Relaxed point defects in InSe (R-3m)

Each is one defect in a periodic cell, named by the atoms that it adds and removes. Nearby atoms may have rearranged, and its site needn't be the most stable one. Unless it was free, the lattice is the bulk crystal's, which may come from another functional.

One In vacancy (In23Se24, charge +1, atomic moments summing to 1.3 μB), relaxed in r2SCAN+rVV10:
47
Lattice="-6.0164 10.4206 0 -8.0218 2.3157 -9.2019 -10.0273 1.1578 9.2019" pbc="T T T"
In -11.993 9.206 -7.922
In -9.988 5.854 -7.616
Se -12.377 11.809 -7.573
Se -8.059 4.571 -6.449
Se -10.053 8.242 -6.424
Se -12.097 11.53 -2.852
Se -8.039 4.543 -2.834
Se -12.023 4.653 -2.709
Se -10.058 8.076 -2.743
Se -16.062 11.545 -2.65
Se -14.13 8.029 -2.589
Se -20.016 11.549 -2.641
Se -18.051 8.089 -2.527
Se -16.285 4.522 -2.111
In -6.028 3.397 -1.514
In -13.995 3.465 -1.455
In -8.072 6.82 -1.543
In -10.111 10.415 -1.53
In -10.026 3.461 -1.422
In -12.04 6.948 -1.393
In -14.022 10.399 -1.402
In -18.027 10.418 -1.294
In -16.088 6.979 -1.151
In -8.022 6.933 1.239
In -6.038 3.499 1.294
In -10.1 10.504 1.251
In -13.971 3.558 1.373
In -10.018 3.559 1.393
In -12.007 7.01 1.395
In -14.016 10.453 1.409
In -18.025 10.484 1.5
In -16.134 7.01 1.64
Se -7.642 9.54 1.617
Se -4.075 2.33 2.629
Se -8.013 2.38 2.647
Se -6.019 5.837 2.555
Se -12.033 2.416 2.725
Se -13.999 5.824 2.683
Se -9.969 5.896 2.669
Se -11.967 9.309 2.682
Se -16 9.378 2.809
Se -13.961 5.611 6.461
Se -16.008 9.307 6.787
Se -11.805 2.185 7.005
In -13.969 7.919 7.718
In -12.007 4.62 7.983
In -16.063 11.245 8.624

One In vacancy (In23Se24, charge +2, atomic moments summing to 0.6 μB), relaxed in r2SCAN+rVV10:
47
Lattice="-6.0164 10.4206 0 -8.0218 2.3157 -9.2019 -10.0273 1.1578 9.2019" pbc="T T T"
In -12.237 9.244 -8.098
Se -13.575 11.974 -8.075
In -10.012 5.95 -7.565
Se -15.601 11.66 -6.819
Se -13.999 8.117 -6.56
Se -10.184 8.434 -6.574
Se -12.009 4.641 -6.438
Se -8.065 4.734 -6.367
Se -8.011 4.533 -2.693
Se -10.057 8.031 -2.681
Se -12.021 11.5 -2.727
Se -16.009 11.534 -2.644
Se -16.074 4.592 -2.496
Se -12.021 4.582 -2.54
Se -14.075 8.016 -2.543
Se -18.034 8.059 -2.501
In -8.036 6.853 -1.455
In -14.049 3.366 -1.414
In -6.003 3.37 -1.4
In -10.061 10.336 -1.415
In -13.994 10.381 -1.358
In -9.976 3.401 -1.33
In -12.022 6.919 -1.299
In -18.002 10.422 -1.334
In -16.052 6.921 -1.186
In -7.995 6.887 1.338
In -9.913 10.523 1.349
In -5.971 3.437 1.406
In -13.75 3.684 1.361
In -13.927 10.459 1.441
In -9.916 3.516 1.473
In -11.96 7.016 1.487
In -18.035 10.541 1.45
In -16.1 6.982 1.616
Se -9.946 5.847 2.75
Se -11.855 9.326 2.732
Se -15.995 9.382 2.702
Se -7.946 2.338 2.762
Se -11.984 2.416 2.785
Se -13.998 5.828 2.788
Se -16.097 9.133 6.353
Se -13.967 5.597 6.53
Se -11.974 9.219 6.483
Se -11.97 2.292 6.747
In -14.035 7.999 7.541
In -16.038 11.337 7.731
In -11.994 4.629 8.028

One Se vacancy (In24Se23, charge +2), relaxed in r2SCAN+rVV10:
47
Lattice="-6.0164 10.4206 0 -8.0218 2.3157 -9.2019 -10.0273 1.1578 9.2019" pbc="T T T"
In -8.033 2.311 -7.791
In -9.981 5.807 -7.764
In -11.997 9.29 -7.766
Se -12.064 4.64 -6.502
Se -8.025 4.614 -6.466
Se -14.04 8.06 -6.503
Se -9.995 8.122 -6.483
Se -16.059 11.564 -6.518
Se -12.05 11.576 -6.468
Se -12.079 4.658 -2.65
Se -8.021 4.669 -2.729
Se -10.037 8.095 -2.65
Se -16.085 11.555 -2.728
Se -11.991 11.559 -2.732
Se -14.045 8.06 -2.645
In -10.015 3.465 -1.569
In -6.022 3.466 -1.568
In -14.033 10.443 -1.568
In -14.063 3.467 -1.354
In -16.063 6.921 -1.358
In -8.012 6.969 -1.385
In -18.075 10.403 -1.378
In -9.999 10.407 -1.382
In -12.015 6.956 -1.34
In -10.358 3.662 1.204
In -5.693 3.652 1.207
In -14.038 10.05 1.204
In -14.083 3.476 1.445
In -16.06 6.898 1.438
In -8.011 6.941 1.393
In -18.042 10.429 1.4
In -10.026 10.424 1.395
In -12.053 6.933 1.466
Se -11.988 2.327 2.708
Se -9.998 5.75 2.714
Se -16.009 9.289 2.694
Se -12.055 9.299 2.712
Se -14.046 5.781 2.751
Se -12.032 2.316 6.548
Se -8.021 2.312 6.533
Se -13.991 5.812 6.549
Se -16.039 9.263 6.547
Se -10.025 5.78 6.555
Se -12.037 9.271 6.556
In -12.01 4.613 7.846
In -14.038 8.125 7.844
In -16.035 11.58 7.824

One interstitial Se atom (In24Se25, charge +4), relaxed in r2SCAN+rVV10:
49
Lattice="-6.0164 10.4206 0 -8.0218 2.3157 -9.2019 -10.0273 1.1578 9.2019" pbc="T T T"
In -14.151 12.642 -7.897
In -12.04 9.076 -7.081
In -10.122 5.842 -6.958
Se -7.949 4.573 -6.66
Se -12.018 11.589 -6.697
Se -16.021 11.58 -6.412
Se -12.075 4.416 -6.138
Se -14.232 8.178 -6.089
Se -9.829 8.224 -6.077
Se -11.984 4.68 -2.694
Se -8.09 4.718 -2.663
Se -13.983 8.135 -2.674
Se -18.014 8.224 -2.728
Se -19.929 11.57 -2.744
Se -12.009 11.503 -2.602
Se -16.069 11.57 -2.642
Se -9.956 8.14 -2.546
In -5.865 3.587 -2.175
In -14.032 3.514 -1.528
In -16.018 6.936 -1.521
In -10.064 3.447 -1.371
In -12.005 6.963 -1.37
In -18.03 10.439 -1.284
In -14.1 10.406 -1.347
In -7.998 6.954 -1.248
In -10.023 10.41 -1.232
Se -4.008 4.712 -0.01
In -13.96 3.398 1.214
In -16.076 7.058 1.216
In -10.093 3.556 1.383
In -12.014 6.962 1.38
In -14.015 10.325 1.405
In -8.088 6.957 1.52
In -10.062 10.305 1.526
In -17.974 10.475 1.493
In -5.927 3.541 2.083
Se -14.128 5.744 2.361
Se -8.076 2.291 2.577
Se -12.044 2.371 2.716
Se -16.021 9.222 2.722
Se -10.078 5.791 2.755
Se -12.076 9.207 2.78
Se -14.022 5.764 5.515
Se -8.025 2.32 6.387
Se -16.143 9.279 6.501
Se -12.087 2.26 6.575
In -14.025 7.943 6.961
In -12.179 4.757 7.075
In -15.954 11.625 7.769

One interstitial Se atom (In24Se25, charge +1, atomic moments summing to 0.6 μB), loosely relaxed in r2SCAN+rVV10:
49
Lattice="-6.0164 10.4206 0 -8.0218 2.3157 -9.2019 -10.0273 1.1578 9.2019" pbc="T T T"
In -8.013 2.337 -7.808
In -9.98 5.898 -7.781
In -11.986 9.312 -7.814
Se -8.003 4.662 -6.545
Se -12.068 4.778 -6.519
Se -9.993 8.18 -6.483
Se -16.044 11.626 -6.512
Se -12.029 11.605 -6.514
Se -13.021 6.386 -4.604
Se -8.028 4.655 -2.724
Se -13.965 7.988 -2.691
Se -16.005 11.557 -2.695
Se -11.984 11.601 -2.722
Se -11.965 4.612 -2.586
Se -10.031 8.167 -2.64
In -5.999 3.518 -1.49
In -13.971 10.453 -1.453
In -9.92 3.421 -1.354
In -14.043 3.451 -1.393
In -16.052 6.867 -1.422
In -8.005 6.967 -1.435
In -18.018 10.426 -1.395
In -10.004 10.487 -1.37
In -11.929 6.936 -1.293
In -6.083 3.513 1.283
In -8.093 7.028 1.347
In -14.032 3.484 1.398
In -10.01 3.48 1.428
In -16.012 6.945 1.372
In -14.022 10.382 1.362
In -10.052 10.418 1.445
In -18.032 10.456 1.387
In -12.015 6.929 1.48
Se -7.98 2.283 2.631
Se -6.046 5.836 2.579
Se -16.022 9.258 2.634
Se -12.02 2.338 2.682
Se -14.042 5.788 2.696
Se -9.985 5.793 2.715
Se -12.04 9.268 2.711
Se -8.016 2.268 6.482
Se -13.995 5.817 6.504
Se -10.007 5.786 6.544
Se -16.019 9.265 6.518
Se -11.995 9.261 6.51
Se -12.011 2.346 6.567
In -12.025 4.66 7.83
In -14.003 8.121 7.8
In -16.019 11.566 7.814

Se in place of one In atom (In23Se25, charge +3), relaxed in r2SCAN+rVV10:
48
Lattice="-6.0164 10.4206 0 -8.0218 2.3157 -9.2019 -10.0273 1.1578 9.2019" pbc="T T T"
In -10.124 5.779 -7.793
In -12.083 9.188 -7.795
Se -8.022 2.31 -7.615
Se -8.007 4.421 -6.483
Se -10.024 8.1 -6.506
Se -15.872 11.688 -6.481
Se -12.182 11.691 -6.491
Se -12.041 4.632 -6.434
Se -14.04 8.103 -6.439
Se -15.866 4.735 -2.804
Se -12.016 4.634 -2.65
Se -10.051 8.089 -2.681
Se -16.028 11.583 -2.658
Se -8.023 4.628 -2.618
Se -14.036 8.112 -2.645
Se -12.027 11.589 -2.628
In -13.991 3.429 -1.421
In -10.032 3.463 -1.351
In -12.05 6.936 -1.357
In -8.09 6.944 -1.38
In -16.061 7.001 -1.403
In -18.03 10.43 -1.41
In -14.035 10.418 -1.361
In -10.055 10.363 -1.394
In -6.031 3.465 -1.312
In -10.063 3.488 1.443
In -14.016 3.574 1.356
In -15.954 6.933 1.375
In -7.982 6.879 1.4
In -11.992 6.971 1.428
In -18.059 10.413 1.371
In -14.032 10.399 1.432
In -10.065 10.507 1.387
In -6.071 3.446 1.479
Se -12.127 2.303 2.677
Se -8.087 2.28 2.732
Se -14.013 5.805 2.732
Se -9.988 5.833 2.734
Se -16.08 9.207 2.685
Se -11.961 9.277 2.724
Se -12.184 2.402 6.425
Se -16.047 9.073 6.438
Se -10.032 5.793 6.507
Se -12.03 9.255 6.495
Se -14.043 5.782 6.625
In -16.021 11.58 6.672
In -11.983 4.667 7.829
In -13.967 8.118 7.827

Se in place of one In atom (In23Se25, charge +2, atomic moments summing to 0.6 μB), relaxed in r2SCAN+rVV10:
48
Lattice="-6.0164 10.4206 0 -8.0218 2.3157 -9.2019 -10.0273 1.1578 9.2019" pbc="T T T"
In -10.088 5.804 -7.812
In -12.049 9.199 -7.817
Se -8.026 2.317 -7.409
Se -12.03 4.632 -6.489
Se -8.041 4.672 -6.478
Se -14.032 8.1 -6.491
Se -10.019 8.107 -6.514
Se -12.017 11.54 -6.488
Se -16.013 11.589 -6.482
Se -12.022 4.628 -2.66
Se -8.027 4.615 -2.65
Se -15.891 4.72 -2.734
Se -14.039 8.117 -2.665
Se -10.05 8.087 -2.691
Se -16.037 11.583 -2.664
Se -12.033 11.585 -2.656
In -13.977 3.42 -1.391
In -10.027 3.464 -1.363
In -6.017 3.469 -1.357
In -12.053 6.937 -1.373
In -8.099 6.916 -1.383
In -16.055 7.025 -1.384
In -18.037 10.425 -1.409
In -14.037 10.426 -1.374
In -10.078 10.363 -1.388
In -14.021 3.511 1.381
In -10.039 3.485 1.427
In -6.042 3.457 1.431
In -8 6.891 1.391
In -16.003 6.957 1.39
In -12.019 6.96 1.414
In -18.054 10.42 1.378
In -14.032 10.42 1.415
In -10.058 10.469 1.387
Se -12.068 2.307 2.68
Se -8.044 2.304 2.707
Se -14.037 5.79 2.694
Se -10.01 5.817 2.71
Se -16.056 9.252 2.68
Se -11.997 9.269 2.701
Se -12.173 2.389 6.465
Se -14.046 5.779 6.544
Se -10.03 5.794 6.497
Se -16.054 9.094 6.473
Se -12.03 9.256 6.49
In -16.03 11.578 6.904
In -12.008 4.692 7.816
In -13.965 8.084 7.813

One interstitial In atom (In49Se48, charge +1), relaxed in r2SCAN+rVV10:
97
Lattice="-4.0109 11.5785 9.2019 12.0327 2.3157 -9.2019 -6.0164 12.7363 -9.2019" pbc="T T T"
In 5.992 15.056 -16.997
Se 3.994 13.894 -15.709
Se 6.034 10.428 -11.907
Se -0.028 13.909 -11.885
Se 4.017 13.907 -11.899
Se 2.001 17.361 -11.866
Se 4.003 20.842 -11.862
In 4.014 9.263 -10.68
In 1.999 12.752 -10.658
In 10.013 5.788 -10.571
In 8.004 9.254 -10.585
In 6.028 12.745 -10.641
In -2.042 12.751 -10.629
In -0.002 16.211 -10.582
In 4.014 16.21 -10.593
In 2.011 19.671 -10.581
In -0.058 9.249 -7.903
In 4.053 9.246 -7.914
In -2.096 12.787 -7.855
In 1.998 12.787 -7.89
In 6.09 12.781 -7.863
In 5.999 5.785 -7.8
In 10.009 5.788 -7.787
In 8.014 9.266 -7.798
In -4.031 16.215 -7.79
In -0.006 16.21 -7.799
In 4.015 16.213 -7.81
In 2.003 19.684 -7.797
In -1.992 19.67 -7.726
In 0.009 23.145 -7.75
Se 2.002 8.064 -6.684
Se 4.036 11.591 -6.653
Se -0.036 11.597 -6.645
Se 3.999 4.647 -6.497
Se 8.001 4.658 -6.494
Se -2.001 8.114 -6.538
Se 5.988 8.114 -6.536
Se -4.027 11.583 -6.526
Se 7.999 11.572 -6.502
Se 2.009 15.039 -6.532
Se -6.032 15.051 -6.513
Se -2.016 15.057 -6.522
Se 6.018 15.05 -6.527
Se -4.021 18.52 -6.491
Se 0.028 18.505 -6.489
Se 4.015 18.527 -6.53
Se 2.025 21.987 -6.497
Se -1.965 21.976 -6.43
In 2.005 10.354 -4.641
Se -3.976 11.576 -2.684
Se -6.01 15.047 -2.664
Se -1.996 15.013 -2.703
Se 5.99 15.049 -2.651
Se 1.995 15.05 -2.652
Se -4.022 18.509 -2.699
Se -0.002 18.509 -2.704
Se 4.003 18.523 -2.661
Se -6.049 22.012 -2.693
Se -2.019 22.008 -2.706
Se -0.016 4.643 -2.646
Se 3.996 4.645 -2.638
Se -2.006 8.1 -2.642
Se 6.004 8.099 -2.641
Se 7.993 11.574 -2.647
Se 1.997 8.125 -2.472
Se 0.022 11.56 -2.501
Se 3.972 11.56 -2.503
In -2.008 17.34 -1.453
In -4.033 20.839 -1.468
In 1.988 3.476 -1.37
In -4 13.887 -1.394
In -6.019 17.365 -1.392
In 1.995 17.377 -1.385
In -8.032 20.842 -1.386
In -0.068 6.908 -1.305
In 4.065 6.915 -1.3
In -2.054 10.385 -1.325
In 6.05 10.385 -1.323
In -0.006 13.951 -1.332
In 3.995 13.953 -1.325
In 1.999 10.425 -1.111
In -2.007 17.258 1.324
In -4.014 13.893 1.391
In -6.016 17.366 1.39
In -8.037 20.846 1.396
In -0.029 6.936 1.473
In -2.01 10.408 1.455
In 0 13.902 1.45
In 3.99 13.914 1.454
In 1.995 10.415 1.64
Se -2.046 5.776 2.716
Se -2.015 12.738 2.693
Se -4.01 16.207 2.672
Se -0.048 9.233 2.783
Se 1.999 12.781 2.773
Se -2.052 12.756 6.525
In -4.032 11.58 7.828

One interstitial In atom (In49Se48, charge +2, atomic moments summing to 0.7 μB), relaxed in r2SCAN+rVV10:
97
Lattice="-4.0109 11.5785 9.2019 12.0327 2.3157 -9.2019 -6.0164 12.7363 -9.2019" pbc="T T T"
In 6.006 15.053 -17.007
Se 4.009 13.891 -15.721
Se 6.044 10.438 -11.934
Se -0.026 13.911 -11.904
Se 4.025 13.91 -11.928
Se 2.008 17.364 -11.876
Se 4.014 20.848 -11.888
In 4.021 9.275 -10.716
In 6.024 12.747 -10.654
In 2.007 12.752 -10.687
In 10.026 5.793 -10.598
In 8.011 9.264 -10.607
In -2.03 12.75 -10.634
In 0 16.21 -10.605
In 4.021 16.205 -10.614
In 2.019 19.684 -10.609
In -0.056 9.263 -7.93
In 4.059 9.261 -7.948
In -2.086 12.781 -7.853
In 2.003 12.782 -7.919
In 6.084 12.778 -7.869
In 6.013 5.797 -7.819
In 10.02 5.796 -7.807
In 8.019 9.266 -7.818
In -4.022 16.216 -7.798
In -0.001 16.213 -7.811
In 4.02 16.211 -7.824
In 2.011 19.688 -7.819
In 0.005 23.142 -7.766
In -1.992 19.677 -7.748
Se 2.009 8.12 -6.689
Se 4.02 11.584 -6.659
Se -1.986 8.119 -6.558
Se 5.985 8.123 -6.561
Se -0.012 11.592 -6.647
Se 2.012 15.035 -6.556
Se 4.023 18.525 -6.554
Se 4.006 4.647 -6.532
Se 8.012 4.647 -6.527
Se -4.019 11.579 -6.529
Se 7.998 11.571 -6.519
Se 6.016 15.048 -6.532
Se -6.028 15.055 -6.53
Se -2.007 15.06 -6.529
Se -4.016 18.522 -6.509
Se 0.032 18.511 -6.514
Se 2.027 21.989 -6.518
Se -1.949 21.965 -6.425
In 2.017 10.371 -4.629
Se -0.003 4.651 -2.664
Se 4.003 4.65 -2.657
Se -2.003 8.103 -2.676
Se 6.011 8.1 -2.677
Se -3.972 11.578 -2.693
Se 8 11.574 -2.669
Se -1.991 15.028 -2.681
Se 5.997 15.046 -2.66
Se -6.006 15.05 -2.682
Se 2.004 15.056 -2.667
Se -4.016 18.514 -2.719
Se 0.004 18.511 -2.726
Se 4.014 18.53 -2.683
Se -6.049 22.021 -2.712
Se -2.015 22.011 -2.742
Se 2 8.146 -2.488
Se 0.056 11.539 -2.51
Se 3.951 11.538 -2.502
In -2.006 17.372 -1.458
In -4.027 20.85 -1.495
In 1.998 3.479 -1.388
In -4.008 13.885 -1.402
In 0.012 13.939 -1.355
In -6.016 17.37 -1.414
In 2.007 17.388 -1.409
In -8.026 20.845 -1.403
In -0.068 6.923 -1.328
In 4.073 6.928 -1.328
In -2.047 10.379 -1.349
In 6.061 10.376 -1.346
In 4 13.944 -1.35
In 2.002 10.409 -1.077
In -2.009 17.295 1.338
In -2.007 10.402 1.437
In -4.016 13.886 1.388
In 0.001 13.887 1.436
In 4.003 13.894 1.439
In -6.012 17.376 1.373
In -8.028 20.847 1.382
In -0.025 6.941 1.453
In 2.002 10.406 1.669
Se -2.041 5.779 2.698
Se -2.012 12.732 2.679
Se -4.008 16.209 2.654
Se -0.057 9.228 2.784
Se 2.001 12.791 2.768
Se -2.039 12.756 6.516
In -4.019 11.574 7.812
